Relaxed crystal structures

NbGe (P213), relaxed in r2SCAN:
{"group": "P2_13", "cell": {"a": 5.136}, "sites": [["Nb", "4a", 0.111, 0.111, 0.111], ["Ge", "4a", 0.4033, 0.4033, 0.4033]]}

NbRhGe (Pnma), relaxed in r2SCAN:
{"group": "Pnma", "cell": {"a": 6.471, "b": 3.838, "c": 7.434}, "sites": [["Nb", "4c", 0.0275, 0.25, 0.6784], ["Rh", "4c", 0.1431, 0.25, 0.062], ["Ge", "4c", 0.761, 0.25, 0.1239]]}

Sc3Nb2Ge3 (P63/mcm), relaxed in r2SCAN:
{"group": "P6_3/mcm", "cell": {"a": 7.889, "c": 5.5}, "sites": [["Nb", "4d", "1/3", "2/3", 0], ["Sc", "6g", 0.2498, 0, 0.25], ["Ge", "6g", 0.6054, 0, 0.25]]}

ZrNbGe (I4/mmm), relaxed in r2SCAN:
{"group": "I4/mmm", "cell": {"a": 3.865, "c": 14.961}, "sites": [["Nb", "4c", 0, 0.5, 0], ["Zr", "4e", 0, 0, 0.323], ["Ge", "4e", 0, 0, 0.1349]]}

Zr3Nb2Ge3 (Cmcm), relaxed in r2SCAN:
{"group": "Cmcm", "cell": {"a": 3.866, "b": 40.088, "c": 3.855}, "sites": [["Zr", "4c", 0, 0.4638, 0.25], ["Zr", "4c", 0, 0.0911, 0.25], ["Zr", "4c", 0, 0.2227, 0.25], ["Nb", "4c", 0, 0.8432, 0.25], ["Nb", "4c", 0, 0.6566, 0.25], ["Ge", "4c", 0, 0.0224, 0.25], ["Ge", "4c", 0, 0.3938, 0.25], ["Ge", "4c", 0, 0.2929, 0.25]]}

Zr3Nb2Ge3 (P4bm), relaxed in r2SCAN:
{"group": "P4bm", "cell": {"a": 6.849, "c": 12.682}, "sites": [["Nb", "2a", 0, 0, 0], ["Nb", "2a", 0, 0, 0.5219], ["Nb", "4c", 0.3371, 0.8371, 0.6546], ["Zr", "4c", 0.1657, 0.6657, 0.1522], ["Zr", "4c", 0.1654, 0.6654, 0.8502], ["Zr", "4c", 0.3345, 0.8345, 0.3623], ["Ge", "2a", 0, 0, 0.255], ["Ge", "2a", 0, 0, 0.7494], ["Ge", "4c", 0.3648, 0.8648, 0.002], ["Ge", "4c", 0.1353, 0.6353, 0.5121]]}

Zr3Nb2Ge3 (C2/m), relaxed in r2SCAN:
{"group": "I2/m", "cell": {"a": 10.501, "b": 5.303, "c": 10.557, "beta": 89.82}, "sites": [["Nb", "4h", 0.5, 0.2491, 0], ["Nb", "4i", 0.0739, 0, 0.2123], ["Zr", "4i", 0.7829, 0, 0.0796], ["Zr", "4i", 0.4236, 0, 0.7211], ["Zr", "4i", 0.723, 0, 0.5865], ["Ge", "4g", 0, 0.2533, 0], ["Ge", "4i", 0.158, 0, 0.6575], ["Ge", "4i", 0.3366, 0, 0.1566]]}
